Relaxed structures from a DFT study of SiF4 adsorbed on bare Ir(111)

They can include metastable forms and reference structures, such as a clean host or a free molecule. Learned potentials proposed many of the starting structures, and made any amorphous part.

A slab (F4Ir64Si), relaxed in rev-vdW-DF2 with the first 32 atoms held:
69
Lattice="10.9141 0 0 -5.4571 9.4519 0 0 0 24.156" pbc="T T F"
Ir 0 1.575 5.032
Ir 2.729 1.575 5.032
Ir 5.457 1.575 5.032
Ir 8.186 1.575 5.032
Ir -1.364 3.938 5.032
Ir 1.364 3.938 5.032
Ir 4.092 3.938 5.032
Ir 6.821 3.938 5.032
Ir -2.729 6.302 5.032
Ir 0 6.302 5.032
Ir 2.729 6.302 5.032
Ir 5.457 6.302 5.032
Ir -4.092 8.664 5.032
Ir -1.364 8.664 5.032
Ir 1.364 8.664 5.032
Ir 4.092 8.664 5.032
Ir 1.364 0.788 7.26
Ir 4.092 0.788 7.26
Ir 6.821 0.788 7.26
Ir 9.55 0.788 7.26
Ir 0 3.15 7.26
Ir 2.729 3.15 7.26
Ir 5.457 3.15 7.26
Ir 8.186 3.15 7.26
Ir -1.364 5.514 7.26
Ir 1.364 5.514 7.26
Ir 4.092 5.514 7.26
Ir 6.821 5.514 7.26
Ir -2.729 7.877 7.26
Ir 0 7.877 7.26
Ir 2.729 7.877 7.26
Ir 5.457 7.877 7.26
Ir -1.36 2.36 9.454
Ir 1.369 2.36 9.454
Ir 4.097 2.361 9.454
Ir 6.826 2.361 9.454
Ir -2.724 4.723 9.453
Ir 0.005 4.723 9.453
Ir 2.733 4.723 9.454
Ir 5.462 4.723 9.454
Ir -4.088 7.086 9.454
Ir -1.36 7.086 9.454
Ir 1.369 7.086 9.454
Ir 4.098 7.086 9.454
Ir -5.452 9.449 9.454
Ir -2.724 9.45 9.453
Ir 0.005 9.449 9.454
Ir 2.734 9.45 9.453
Ir 0.004 1.573 11.64
Ir 2.732 1.573 11.64
Ir 5.461 1.574 11.64
Ir 8.189 1.573 11.64
Ir -1.361 3.936 11.64
Ir 1.368 3.936 11.64
Ir 4.096 3.936 11.64
Ir 6.825 3.936 11.64
Ir -2.725 6.299 11.64
Ir 0.004 6.298 11.639
Ir 2.733 6.299 11.64
Ir 5.461 6.299 11.64
Ir -4.089 8.662 11.64
Ir -1.362 8.663 11.639
Ir 1.369 8.663 11.639
Ir 4.097 8.662 11.64
F 0.015 6.385 15.028
F -1.274 8.617 15.029
F 1.304 8.617 15.028
Si 0.015 7.873 15.545
F 0.017 7.873 17.119

A slab (F4Ir64Si), relaxed in vdW-DF2 with the first 32 atoms held:
69
Lattice="11.2731 0 0 -5.6365 9.7628 0 0 0 24.9504" pbc="T T F"
Ir 0 1.627 5.198
Ir 2.818 1.627 5.198
Ir 5.637 1.627 5.198
Ir 8.455 1.627 5.198
Ir -1.409 4.068 5.198
Ir 1.409 4.068 5.198
Ir 4.227 4.068 5.198
Ir 7.045 4.068 5.198
Ir -2.818 6.509 5.198
Ir 0 6.509 5.198
Ir 2.818 6.509 5.198
Ir 5.637 6.509 5.198
Ir -4.227 8.949 5.198
Ir -1.409 8.949 5.198
Ir 1.409 8.949 5.198
Ir 4.227 8.949 5.198
Ir 1.409 0.814 7.499
Ir 4.227 0.814 7.499
Ir 7.045 0.814 7.499
Ir 9.864 0.814 7.499
Ir 0 3.254 7.499
Ir 2.818 3.254 7.499
Ir 5.637 3.254 7.499
Ir 8.455 3.254 7.499
Ir -1.409 5.695 7.499
Ir 1.409 5.695 7.499
Ir 4.227 5.695 7.499
Ir 7.045 5.695 7.499
Ir -2.818 8.136 7.499
Ir 0 8.136 7.499
Ir 2.818 8.136 7.499
Ir 5.637 8.136 7.499
Ir 0.001 -0.001 9.76
Ir 2.819 0 9.759
Ir 5.638 -0.001 9.761
Ir 8.457 0 9.759
Ir -1.408 2.44 9.76
Ir 1.41 2.44 9.76
Ir 4.229 2.44 9.76
Ir 7.047 2.44 9.76
Ir -2.817 4.88 9.76
Ir 0.001 4.88 9.759
Ir 2.82 4.88 9.76
Ir 5.638 4.881 9.76
Ir -4.226 7.321 9.76
Ir -1.408 7.321 9.761
Ir 1.41 7.322 9.761
Ir 4.229 7.322 9.76
Ir 0.002 1.626 12.023
Ir 2.821 1.626 12.022
Ir 5.639 1.627 12.022
Ir 8.457 1.626 12.022
Ir -1.407 4.067 12.022
Ir 1.411 4.067 12.022
Ir 4.229 4.067 12.022
Ir 7.048 4.067 12.022
Ir -2.817 6.507 12.022
Ir 0.002 6.505 12.021
Ir 2.821 6.507 12.022
Ir 5.639 6.508 12.022
Ir -4.225 8.948 12.022
Ir -1.409 8.949 12.021
Ir 1.413 8.949 12.021
Ir 4.229 8.948 12.022
F 0.011 6.646 15.512
F -1.261 8.906 15.509
F 1.333 8.878 15.507
Si 0.028 8.144 16.032
F 0.029 8.147 17.616
